Relaxed structures from a DFT study of interstitial H in amorphous In-Sn oxide (In:Sn = 9:1)

They can include metastable forms and reference structures, such as a clean host or a free molecule. Learned potentials proposed many of the starting structures, and made any amorphous part.

A periodic cell (HIn54O93Sn6, charge -1), relaxed in r2SCAN:
154
Lattice="12.6583 0 0 0 12.6583 0 0 0 12.6583" pbc="T T T"
O 2.574 0.202 0.019
O 9.706 3.499 0.104
O 6.508 8.942 0.103
O 10.02 9.345 0.09
In 8.017 10.424 0.12
O 11.21 6.453 0.32
O 3.679 10.234 0.25
O 3.113 3.246 0.487
Sn 5.109 3.062 0.696
O 8.935 12.164 0.775
O 3.772 6.295 0.895
In 11.067 0.402 1.049
O 5.376 1.11 0.992
In 9.352 7.546 1.051
In 7.479 0.88 1.246
In 4.214 12.056 1.18
In 1.8 1.749 1.258
O 7.298 2.987 1.292
In 11.865 9.561 1.341
In 2.165 4.994 1.357
In 2.639 8.244 1.464
O 1.301 9.998 1.588
O 0.985 6.779 1.813
O 6.632 6.8 1.911
In 9.34 3.653 2.115
O 11.643 4.088 2.105
O 8.281 9.118 2.119
O 5.885 11.156 2.101
In 6.072 9.025 2.21
O 11.566 11.384 2.204
O 0.183 1.058 2.422
O 9.874 1.577 2.398
O 9.588 5.872 2.367
Sn 11.779 6.128 2.367
O 2.864 0.192 2.625
O 4.96 3.969 2.58
O 11.065 8.093 2.564
O 1.631 3.389 2.714
In 4.74 6.158 2.766
In 0.902 11.749 2.835
O 4.185 8.316 2.865
O 6.93 0.993 3.309
In 7.954 6.213 3.631
O 2.827 5.782 3.665
In 12.413 2.67 3.78
In 6.333 2.881 3.805
O 8.147 4.084 3.803
In 8.727 9.608 4.093
In 6.337 11.81 4.063
In 9.604 0.502 4.176
O 12.312 6.248 4.339
O 6.543 9.515 4.305
In 2.912 3.815 4.401
O 6.03 6.197 4.39
O 8.352 11.593 4.45
O 4.273 2.213 4.645
O 0.679 8.793 4.578
In 3.236 0.363 4.708
O 1.559 11.829 4.75
O 9.022 7.588 4.821
In 11.337 8.071 4.817
O 11.557 0.89 4.857
O 11.041 3.884 4.896
In 1.749 7.049 4.903
O 10.541 9.976 4.982
O 4.67 11.55 5.271
O 8.544 1.721 5.43
O 1.2 3.129 5.426
In 9.159 3.676 5.705
In 5.143 9.084 5.71
O 6.359 3.53 5.854
In 1.367 10.167 5.906
O 3.111 8.607 6.016
O 3.921 4.956 6.083
Sn 5.92 5.49 6.214
In 12.457 4.457 6.443
O 8.12 5.426 6.467
O 1.175 6.24 6.749
O 6.213 7.496 6.744
O 12.352 11.238 6.742
Sn 11.701 0.604 6.827
O 3.174 0.965 6.799
In 4.866 2.407 6.78
In 8.805 7.442 6.961
O 10.922 8.062 6.992
O 6.078 0.729 7.114
In 10.468 10.294 7.094
O 9.908 12.432 7.153
In 8.159 0.992 7.349
O 11.724 2.545 7.309
O 8.518 9.559 7.45
In 4.472 12.008 7.52
O 2.53 10.994 7.568
O 5.018 9.941 7.651
O 8.935 2.973 7.759
In 2.895 5.316 7.879
O 11.167 5.344 7.904
In 1.839 2.107 7.97
O 1.04 8.953 8.047
Sn 3.122 9.101 8.146
O 1.218 4.058 8.176
O 5.805 5.181 8.208
O 0.427 0.532 8.335
In 12.387 7.15 8.282
O 3.816 3.156 8.381
In 7.783 4.53 8.541
O 3.738 7.231 8.567
In 0.668 11.052 8.695
O 8.169 6.787 8.872
In 6.024 7.334 8.852
In 10.704 3.393 8.964
In 7.59 10.459 9.047
O 11.318 10.527 9.136
O 7.768 12.566 9.182
O 4.477 12.55 9.581
O 6.816 3.049 9.781
O 10.629 1.429 9.871
O 0.937 6.549 9.911
O 6.385 9.087 9.887
In 4.978 4.036 10.122
O 1.583 2.113 10.195
O 9.134 4.501 10.171
O 3.154 5.067 10.159
O 3.232 9.48 10.154
In 1.216 4.321 10.329
O 11.027 7.849 10.268
In 6.202 0.776 10.49
O 11.865 3.996 10.53
In 9.5 6.508 10.482
O 1.305 11.825 10.543
In 12.497 0.848 10.64
O 5.464 6.326 10.578
O 8.92 10.604 10.709
In 9.322 0.128 10.793
In 3.103 0.853 10.811
In 3.34 7.094 10.768
Sn 10.837 9.896 10.943
O 4.732 2.172 11.259
In 5.107 9.866 11.354
O 7.869 1.341 11.7
In 7.936 3.476 11.693
O 6.32 11.562 11.671
O 11.149 12.008 11.685
In 0.117 7.089 11.763
In 1.868 10.248 11.836
H 4.509 8.034 11.925
O 12.537 9.427 11.925
O 8.317 6.651 12.145
O 1.995 7.996 12.128
O 6.007 4.439 12.182
O 0.869 4.951 12.359
In 6.23 6.687 12.463
O 12.433 1.762 12.592
In 11.713 3.815 12.58

A periodic cell (HIn54O93Sn6, charge -1), relaxed in HSE06:
154
Lattice="12.6583 0 0 0 12.6583 0 0 0 12.6583" pbc="T T T"
O 2.576 0.239 0.035
O 9.707 3.583 0.093
O 6.529 8.971 0.105
O 10.03 9.385 0.114
In 8.035 10.441 0.122
O 3.674 10.286 0.187
O 11.234 6.518 0.343
O 3.133 3.221 0.479
Sn 5.13 3.069 0.678
O 5.373 1.108 0.947
O 3.724 6.264 0.917
O 8.903 12.148 0.887
In 11.043 0.379 1.053
In 9.38 7.574 1.053
In 7.452 0.874 1.238
O 7.324 2.963 1.216
In 4.206 12.061 1.176
In 1.841 1.748 1.312
In 2.144 4.964 1.308
In 11.892 9.56 1.344
In 2.61 8.195 1.455
O 1.32 9.962 1.615
O 1.001 6.739 1.845
O 6.599 6.801 1.902
In 9.344 3.661 2.1
O 11.641 4.106 2.095
O 8.268 9.085 2.143
O 5.846 11.15 2.109
In 6.064 9.028 2.202
O 11.626 11.391 2.176
O 9.927 1.604 2.416
O 9.583 5.891 2.356
Sn 11.779 6.138 2.359
O 0.226 1.068 2.456
O 5.002 3.967 2.544
O 2.889 0.19 2.638
O 11.085 8.11 2.566
O 1.646 3.42 2.695
In 4.723 6.154 2.763
O 4.184 8.308 2.805
In 0.936 11.748 2.826
O 6.873 1.021 3.29
In 7.941 6.214 3.601
O 2.858 5.808 3.746
In 12.383 2.67 3.77
In 6.312 2.9 3.815
O 8.142 4.082 3.775
In 6.331 11.824 4.039
In 8.693 9.609 4.102
In 9.609 0.515 4.177
O 12.282 6.27 4.325
O 6.513 9.53 4.31
In 2.874 3.837 4.417
O 6.032 6.15 4.378
O 8.346 11.609 4.376
O 0.655 8.788 4.647
In 3.244 0.372 4.721
O 4.23 2.245 4.654
O 1.598 11.801 4.734
O 8.984 7.585 4.816
In 11.314 8.079 4.808
O 11.543 0.882 4.878
O 11.022 3.875 4.901
In 1.707 7.047 4.911
O 10.493 9.958 5.005
O 4.698 11.607 5.285
O 8.537 1.715 5.425
O 1.151 3.156 5.371
In 9.141 3.67 5.691
In 5.137 9.105 5.731
O 6.356 3.532 5.845
In 1.371 10.18 5.926
O 3.111 8.637 6.029
O 3.941 4.905 6.128
Sn 5.924 5.486 6.212
In 12.45 4.412 6.453
O 8.121 5.422 6.472
O 1.178 6.216 6.749
O 6.176 7.491 6.734
Sn 11.687 0.607 6.843
O 3.18 0.977 6.808
In 4.857 2.433 6.778
O 12.344 11.24 6.752
In 8.806 7.442 6.945
O 10.914 8.044 6.987
In 10.469 10.292 7.103
O 6.065 0.77 7.157
O 9.899 12.43 7.153
In 8.147 0.994 7.338
O 11.69 2.537 7.3
O 8.527 9.549 7.463
In 4.47 12.032 7.541
O 4.998 9.969 7.648
O 2.522 10.999 7.594
O 8.919 2.972 7.753
In 2.898 5.315 7.884
O 11.202 5.317 7.913
In 1.889 2.073 8.041
O 1.046 8.953 8.067
Sn 3.118 9.107 8.148
O 1.256 4.018 8.162
O 5.829 5.188 8.205
In 12.399 7.133 8.233
O 0.437 0.541 8.317
O 3.85 3.141 8.416
In 7.802 4.542 8.542
O 3.725 7.234 8.571
In 0.653 11.065 8.7
In 6.016 7.33 8.838
O 8.161 6.803 8.852
In 10.698 3.38 8.955
In 7.605 10.434 9.058
O 11.312 10.519 9.146
O 7.757 12.537 9.158
O 4.471 12.574 9.603
O 10.652 1.376 9.799
O 6.849 3.106 9.811
O 0.847 6.499 9.892
O 6.362 9.088 9.862
In 4.992 4.052 10.121
O 1.613 2.091 10.217
O 9.173 4.535 10.156
O 3.149 5.083 10.158
O 3.254 9.45 10.155
In 1.206 4.329 10.307
O 10.993 7.875 10.31
In 6.22 0.746 10.503
O 11.923 3.768 10.529
In 9.463 6.549 10.469
O 5.471 6.348 10.58
O 1.263 11.806 10.557
In 9.338 0.113 10.704
In 12.499 0.87 10.656
O 8.923 10.597 10.711
In 3.384 7.099 10.78
In 3.147 0.895 10.863
Sn 10.842 9.913 10.961
O 4.787 2.188 11.251
In 5.128 9.864 11.362
O 7.919 1.31 11.663
In 7.95 3.456 11.681
In 0.092 7.105 11.73
O 6.346 11.554 11.658
O 11.103 12.009 11.685
In 1.879 10.216 11.791
O 12.544 9.433 11.934
H 4.521 8.02 12.002
O 8.328 6.714 12.145
O 1.987 7.967 12.102
O 6.016 4.459 12.182
O 0.832 4.938 12.335
In 6.259 6.696 12.459
O 12.387 1.714 12.619
In 11.724 3.761 12.581

A periodic cell (HIn54O93Sn6, charge -1), relaxed in r2SCAN:
154
Lattice="12.6583 0 0 0 12.6583 0 0 0 12.6583" pbc="T T T"
O 9.709 3.542 0.105
O 6.546 8.85 0.138
O 10.014 9.305 0.074
In 8.036 10.399 0.172
O 3.336 3.435 0.329
O 11.23 6.407 0.324
O 3.872 9.783 0.432
Sn 5.266 3.184 0.751
O 8.91 12.135 0.904
O 5.351 1.17 0.976
O 3.932 6.427 0.975
In 4.432 11.889 0.992
In 10.963 0.38 1.053
In 9.361 7.53 1.084
O 7.311 3.044 1.172
In 7.458 0.886 1.26
In 2.279 5.066 1.277
In 11.899 9.538 1.308
In 1.739 1.796 1.355
In 2.737 8.276 1.519
O 1.35 10.008 1.517
O 1.05 6.783 1.806
O 6.675 6.792 2.021
In 9.369 3.697 2.12
O 11.678 4.078 2.113
O 8.307 9.118 2.137
O 6.032 11.161 2.105
O 11.598 11.375 2.14
In 6.086 9.023 2.235
O 2.894 0.078 2.368
O 9.821 1.615 2.413
O 9.621 5.872 2.411
Sn 11.835 6.122 2.356
O 0.159 1.095 2.508
O 11.1 8.078 2.538
O 1.749 3.461 2.624
O 5.075 4.027 2.631
In 0.918 11.747 2.733
In 4.775 6.185 2.906
O 4.255 8.329 3.112
O 6.923 1.023 3.309
O 2.845 5.814 3.71
In 7.976 6.205 3.688
In 12.348 2.685 3.811
O 8.157 4.082 3.826
In 6.37 2.89 3.917
In 8.714 9.623 4.12
In 6.357 11.821 4.094
In 9.553 0.546 4.192
O 12.332 6.261 4.327
O 6.565 9.52 4.331
In 2.902 3.846 4.398
In 3.233 0.392 4.515
O 6.066 6.187 4.515
O 8.352 11.612 4.521
O 4.271 2.23 4.585
O 0.636 8.826 4.557
O 1.547 11.894 4.656
In 11.31 8.057 4.803
O 11.488 0.92 4.896
O 11.025 3.949 4.91
In 1.696 7.064 4.911
O 9.026 7.589 4.855
O 10.556 9.982 4.938
O 4.583 11.555 5.097
O 1.156 3.18 5.322
O 8.483 1.767 5.438
In 5.06 8.857 5.531
In 9.188 3.684 5.758
In 1.352 10.238 5.825
O 6.359 3.523 5.977
O 3.011 8.55 5.957
O 3.949 4.914 6.12
Sn 5.915 5.475 6.345
In 12.479 4.418 6.478
O 8.115 5.423 6.555
O 3.175 0.905 6.704
In 4.87 2.279 6.723
O 12.351 11.255 6.727
O 1.157 6.2 6.765
O 6.191 7.464 6.809
O 6.11 0.597 6.935
Sn 11.688 0.619 6.859
In 8.775 7.453 7.002
O 10.902 8.051 6.981
In 10.474 10.293 7.037
O 9.89 12.437 7.188
O 11.659 2.556 7.292
O 8.515 9.572 7.345
In 4.475 11.884 7.279
In 8.143 1.012 7.36
O 4.921 9.832 7.432
O 2.477 10.967 7.538
O 8.941 2.977 7.786
In 2.862 5.279 7.849
O 11.199 5.334 7.93
In 1.989 1.945 8.129
O 1.015 8.909 8.095
Sn 3.091 9.069 8.064
O 1.28 3.921 8.164
In 12.355 7.149 8.293
O 0.426 0.52 8.36
O 3.887 3.027 8.355
O 5.796 5.266 8.425
O 3.711 7.196 8.478
In 7.81 4.553 8.585
In 0.611 10.994 8.695
In 5.965 7.419 8.938
In 10.721 3.391 8.986
O 8.122 6.851 8.957
In 7.718 10.503 8.966
O 11.227 10.477 9.092
O 7.733 12.594 9.201
O 4.61 12.402 9.359
O 6.342 9.292 9.714
O 6.891 3.028 9.759
O 10.647 1.419 9.854
O 0.991 6.526 9.912
In 4.975 3.84 10.028
H 3.99 11.975 9.98
O 3.24 5.023 10.09
O 3.263 9.402 10.13
O 9.179 4.525 10.176
O 1.596 2.094 10.268
In 1.241 4.298 10.308
O 11.066 7.808 10.256
O 11.887 4.029 10.533
In 9.501 6.528 10.538
In 6.159 0.569 10.618
In 3.079 7.102 10.592
O 1.005 11.646 10.601
In 9.324 0.125 10.741
In 12.485 0.771 10.662
O 8.892 10.592 10.725
O 5.143 7.266 10.933
Sn 10.856 9.911 10.95
O 4.834 2.086 11.195
In 5.153 9.646 11.367
In 7.977 3.434 11.639
O 7.869 1.277 11.721
In 2.959 1.39 11.66
O 11.057 11.952 11.686
In 0.12 7.101 11.779
In 1.997 10.256 11.85
O 12.553 9.356 11.924
O 6.241 11.473 11.861
O 3.354 12.016 11.861
O 6.015 4.541 11.997
O 8.302 6.616 12.192
O 2.037 7.956 12.151
O 0.92 4.937 12.34
O 12.25 1.704 12.591
In 11.73 3.803 12.577
In 6.215 6.626 12.593

A periodic cell (HIn54O93Sn6, charge -1), relaxed in HSE06:
154
Lattice="12.6583 0 0 0 12.6583 0 0 0 12.6583" pbc="T T T"
O 3.502 3.658 0.038
O 9.726 3.623 0.105
O 6.528 8.883 0.148
O 10.025 9.348 0.106
In 8.05 10.403 0.185
O 11.284 6.475 0.362
O 3.826 9.798 0.378
Sn 5.305 3.229 0.696
In 10.875 0.341 1.026
O 5.26 1.212 1.026
O 3.961 6.475 0.979
In 4.37 11.892 0.987
O 8.853 12.139 1.042
O 7.336 2.969 1.098
In 2.348 5.082 1.099
In 9.416 7.549 1.106
In 7.324 0.829 1.193
In 11.921 9.556 1.309
In 1.802 1.785 1.423
In 2.737 8.278 1.495
O 1.353 9.998 1.536
O 1.147 6.729 1.873
O 6.662 6.813 2.026
In 9.389 3.708 2.11
O 11.728 4.098 2.106
O 5.978 11.175 2.094
O 11.65 11.413 2.099
In 6.082 9.031 2.237
O 8.303 9.116 2.152
Sn 11.903 6.128 2.345
O 2.919 0.011 2.417
O 9.633 5.882 2.411
O 10.042 1.693 2.514
O 2.013 3.551 2.479
O 11.148 8.089 2.537
O 0.303 1.129 2.627
O 5.145 4.058 2.555
In 0.941 11.75 2.751
In 4.763 6.204 2.91
O 4.249 8.352 3.067
O 6.965 1.04 3.284
In 7.964 6.189 3.655
In 12.151 2.603 3.832
O 8.143 4.063 3.78
In 6.331 2.894 3.873
O 2.953 5.87 3.917
In 8.669 9.608 4.14
In 6.345 11.841 4.055
In 9.493 0.546 4.17
O 12.316 6.278 4.321
O 6.528 9.525 4.331
In 2.847 3.862 4.371
In 3.223 0.396 4.536
O 6.071 6.123 4.507
O 8.322 11.602 4.503
O 4.232 2.256 4.563
O 0.597 8.831 4.633
O 1.571 11.853 4.668
In 11.282 8.051 4.792
O 11.413 0.859 4.947
O 10.947 3.943 4.935
In 1.67 7.095 4.92
O 8.986 7.571 4.852
O 10.5 9.95 4.966
O 4.621 11.622 5.116
O 1.052 3.239 5.172
O 8.475 1.741 5.455
In 5.045 8.887 5.561
In 9.107 3.671 5.749
O 6.378 3.514 5.928
In 1.335 10.247 5.868
O 3.003 8.597 5.973
O 3.982 4.735 6.232
Sn 5.912 5.451 6.343
In 12.47 4.383 6.458
O 8.099 5.418 6.579
O 3.164 0.931 6.692
In 4.834 2.352 6.71
O 1.155 6.192 6.759
O 6.111 7.441 6.802
O 12.322 11.252 6.755
Sn 11.649 0.607 6.904
O 6.076 0.67 6.987
In 8.782 7.435 6.995
O 10.891 8.022 6.981
In 10.461 10.28 7.051
O 9.865 12.419 7.248
O 11.655 2.543 7.283
In 4.474 11.936 7.292
In 8.113 1.003 7.358
O 8.516 9.539 7.364
O 4.904 9.881 7.428
O 2.462 10.993 7.571
O 8.923 2.969 7.788
In 2.836 5.322 7.84
O 11.26 5.307 7.942
O 1.335 3.874 8.123
O 1.019 8.923 8.103
Sn 3.092 9.111 8.077
In 2.038 1.899 8.203
In 12.376 7.139 8.251
O 0.429 0.521 8.36
O 5.806 5.249 8.421
O 3.948 2.864 8.472
O 3.691 7.231 8.476
In 7.809 4.546 8.602
In 0.586 11.003 8.712
O 8.103 6.862 8.943
In 5.941 7.391 8.935
In 10.722 3.381 8.965
In 7.706 10.448 8.978
O 11.214 10.448 9.107
O 7.714 12.537 9.173
O 4.643 12.327 9.385
O 6.298 9.273 9.7
O 10.666 1.376 9.794
O 6.914 3.051 9.788
O 0.965 6.507 9.88
O 3.235 5.037 10.015
H 3.983 12.004 10.023
In 4.972 3.824 10.066
O 3.25 9.404 10.14
O 9.212 4.551 10.161
O 1.62 2.069 10.309
In 1.24 4.284 10.265
O 11.041 7.809 10.293
O 11.937 3.823 10.533
In 9.453 6.561 10.528
In 9.332 0.092 10.628
In 6.172 0.54 10.592
In 3.08 7.105 10.579
O 0.939 11.641 10.622
In 12.484 0.803 10.686
O 8.875 10.554 10.726
O 5.139 7.253 10.935
Sn 10.851 9.912 10.968
O 4.905 2.052 11.217
In 5.156 9.665 11.367
In 8.02 3.393 11.623
O 7.917 1.22 11.68
In 0.096 7.119 11.723
O 10.983 11.938 11.68
In 2.991 1.478 11.751
In 2 10.281 11.828
O 3.339 12.059 11.843
O 12.553 9.367 11.927
O 6.264 11.484 11.881
O 6.127 4.579 11.98
O 2.014 7.911 12.133
O 8.323 6.725 12.202
O 0.884 4.947 12.281
O 12.144 1.642 12.62
In 11.761 3.743 12.587
In 6.24 6.651 12.593
